Relaxed structures: Imm2 Cu2GeTe3(010) on Fm-3m BaTe(100)

6 cells of Cu2GeTe3(010) on 6 of BaTe(100), with [10-1] along [001]; the film is strained by +1.7% and −3.8% in the plane and +0.9% along its normal. The learned potential PET-MAD placed the film on the substrate, for up to three pairs of terminations. DFT then relaxed up to 6 Å on each side of the interface, with the rest of the substrate held and the rest of the film rigid, and the same atoms of each slab alone.

The interface (36 Ba, 24 Cu, 12 Ge and 72 Te atoms), relaxed in r2SCAN+rVV10:
144
Lattice="4.9642 4.9642 0 -14.8927 14.8927 0 0 0 44.8" pbc="T T F"
Te 0.005 0.005 6.7
Te -4.959 4.969 6.7
Te 0.005 4.969 6.7
Te -9.924 9.933 6.7
Te -4.959 9.933 6.7
Te -9.924 14.898 6.7
Ba -2.476 2.485 6.779
Ba -7.44 7.449 6.779
Ba -2.476 7.449 6.779
Ba -12.404 12.414 6.779
Ba -7.44 12.414 6.779
Ba -12.404 17.378 6.779
Ba 0.007 0.006 10.181
Te -2.478 2.489 10.201
Te 2.486 2.489 10.201
Ba -4.958 4.97 10.181
Ba 0.007 4.97 10.181
Te -7.442 7.453 10.201
Te -2.478 7.453 10.201
Ba -9.922 9.934 10.181
Ba -4.958 9.934 10.181
Te -12.407 12.417 10.201
Te -7.442 12.417 10.201
Ba -9.922 14.898 10.181
Te 0 0 13.703
Ba -2.482 2.482 13.703
Ba 2.482 2.482 13.703
Te -4.964 4.964 13.703
Te 0 4.964 13.703
Ba -7.446 7.446 13.703
Ba -2.482 7.446 13.703
Te -9.928 9.928 13.703
Te -4.964 9.928 13.703
Ba -12.411 12.411 13.703
Ba -7.446 12.411 13.703
Te -9.928 14.893 13.703
Ba 0 0 17.213
Te -2.482 2.482 17.213
Te 2.482 2.482 17.213
Ba -4.964 4.964 17.213
Ba 0 4.964 17.213
Te -7.446 7.446 17.213
Te -2.482 7.446 17.213
Ba -9.928 9.928 17.213
Ba -4.964 9.928 17.213
Te -12.411 12.411 17.213
Te -7.446 12.411 17.213
Ba -9.928 14.893 17.213
Ba -7.466 12.412 20.622
Ba -12.365 12.465 20.645
Te 0.045 0.087 20.75
Te -5.018 9.827 20.724
Ba -2.573 12.354 20.7
Te -4.98 14.888 20.669
Te -9.892 14.97 20.716
Ba -12.338 17.428 20.742
Te -0.007 4.969 20.789
Ba -2.565 7.375 20.78
Ba 2.483 7.441 20.774
Te -0.064 9.841 20.786
Te -7.538 12.451 23.953
Te -12.246 12.595 23.996
Te -2.783 12.304 24.115
Ba -5.022 14.899 24.136
Ba -5.244 9.861 24.215
Ba -0.018 5.017 24.297
Ba -0.317 9.926 24.285
Ba -14.72 15.008 24.269
Ba -9.752 15.02 24.252
Te -12.157 17.548 24.289
Te -2.409 2.49 24.38
Te -2.68 7.257 24.574
Cu 2.331 6.863 26.946
Cu -3.223 6.212 26.974
Cu -11.96 17.478 26.98
Te -7.289 16.024 27.107
Te -6.327 11.935 27.235
Te -5.224 7.81 27.257
Te 0.714 8.79 27.326
Te -12.875 15.157 27.276
Te 1.385 4.543 27.367
Cu -4.68 10.173 27.842
Cu -11.345 13.27 27.808
Cu -5.641 14.269 27.809
Te -1.303 2.059 29.237
Te -10.503 17.658 29.231
Te -2.04 6.291 29.282
Ge -6.617 7.745 29.426
Ge -0.049 4.428 29.498
Ge -0.744 8.614 29.453
Te -8.752 9.465 29.467
Te -2.844 10.358 29.485
Ge -7.488 11.782 29.53
Te -9.586 13.507 29.529
Ge -14.229 15.073 29.475
Ge -8.409 15.891 29.461
Cu -3.435 6.099 31.44
Cu 2.338 6.902 31.444
Cu -4.323 10.187 31.546
Cu -11.771 17.632 31.47
Te -5.271 7.869 31.636
Cu -11.046 13.482 31.617
Cu -5.201 14.32 31.575
Te -12.785 15.313 31.623
Te -6.99 16.105 31.635
Te 1.351 4.576 31.659
Te 0.568 8.731 31.665
Te -6.095 11.981 31.696
Te -1.167 2.071 33.584
Cu -0.221 4.402 33.638
Te -1.995 6.208 33.584
Cu -6.84 7.711 33.638
Cu -1.048 8.539 33.638
Te -8.614 9.518 33.584
Te -2.822 10.345 33.584
Cu -7.667 11.848 33.638
Te -9.441 13.655 33.584
Cu -14.286 15.158 33.638
Cu -8.495 15.985 33.638
Te -10.268 17.791 33.584
Te 1.22 4.518 35.733
Te -5.399 7.828 35.733
Te 0.393 8.655 35.733
Te -6.226 11.965 35.733
Te -12.845 15.274 35.733
Te -7.054 16.102 35.733
Ge -3.35 6.043 35.81
Ge 2.441 6.87 35.81
Ge -4.178 10.18 35.81
Ge -10.797 13.489 35.81
Ge -5.005 14.317 35.81
Ge -11.624 17.626 35.81
Cu -0.631 4.328 37.39
Cu -7.25 7.637 37.39
Cu -1.459 8.465 37.39
Cu -8.078 11.774 37.39
Cu -14.697 15.084 37.39
Cu -8.905 15.911 37.39
Te -1.345 2.03 38.091
Te -2.173 6.167 38.091
Te -8.792 9.476 38.091
Te -3 10.304 38.091
Te -9.619 13.613 38.091
Te -10.447 17.75 38.091

The strained slab of Imm2 Cu2GeTe3(010) alone (24 Cu, 12 Ge and 36 Te atoms), relaxed in r2SCAN+rVV10:
72
Lattice="4.9642 4.9642 0 -14.8927 14.8927 0 0 0 25.6" pbc="T T F"
Te 1.16 4.495 7.326
Te -5.46 7.805 7.326
Te 0.332 8.632 7.326
Te -6.287 11.942 7.326
Te -12.906 15.251 7.326
Te -7.114 16.078 7.326
Cu -3.921 5.959 8.016
Cu 1.87 6.787 8.016
Cu -4.749 10.096 8.016
Cu -11.368 13.406 8.016
Cu -5.576 14.233 8.016
Cu -12.195 17.543 8.016
Ge -0.048 4.375 9.59
Ge -6.666 7.685 9.59
Ge -0.875 8.512 9.59
Ge -7.494 11.822 9.59
Ge -14.112 15.131 9.59
Ge -8.321 15.958 9.59
Te -1.275 2.019 9.691
Te -2.103 6.156 9.691
Te -8.722 9.466 9.691
Te -2.93 10.293 9.69
Te -9.549 13.602 9.691
Te -10.376 17.739 9.69
Te 1.308 4.551 11.819
Cu -3.543 6.052 11.783
Cu 2.249 6.88 11.783
Te -5.311 7.861 11.819
Te 0.48 8.688 11.819
Cu -4.37 10.189 11.783
Te -6.139 11.998 11.819
Cu -10.989 13.498 11.783
Cu -5.198 14.326 11.783
Te -12.758 15.307 11.819
Te -6.966 16.134 11.819
Cu -11.816 17.635 11.783
Te -1.168 2.059 13.796
Cu -0.221 4.39 13.85
Te -1.995 6.196 13.796
Cu -6.84 7.699 13.85
Cu -1.049 8.527 13.85
Te -8.614 9.505 13.796
Te -2.822 10.333 13.796
Cu -7.668 11.836 13.85
Te -9.441 13.642 13.796
Cu -14.287 15.145 13.85
Cu -8.495 15.973 13.85
Te -10.269 17.779 13.796
Te 1.22 4.506 15.945
Te -5.399 7.816 15.945
Te 0.392 8.643 15.945
Te -6.227 11.953 15.945
Te -12.846 15.262 15.945
Te -7.054 16.089 15.945
Ge -3.351 6.031 16.022
Ge 2.441 6.858 16.022
Ge -4.178 10.168 16.022
Ge -10.797 13.477 16.022
Ge -5.005 14.305 16.022
Ge -11.624 17.614 16.022
Cu -0.632 4.316 17.602
Cu -7.251 7.625 17.602
Cu -1.459 8.453 17.602
Cu -8.078 11.762 17.602
Cu -14.697 15.071 17.602
Cu -8.906 15.899 17.602
Te -1.346 2.018 18.303
Te -2.173 6.155 18.303
Te -8.792 9.464 18.303
Te -3.001 10.292 18.303
Te -9.62 13.601 18.303
Te -10.447 17.738 18.303
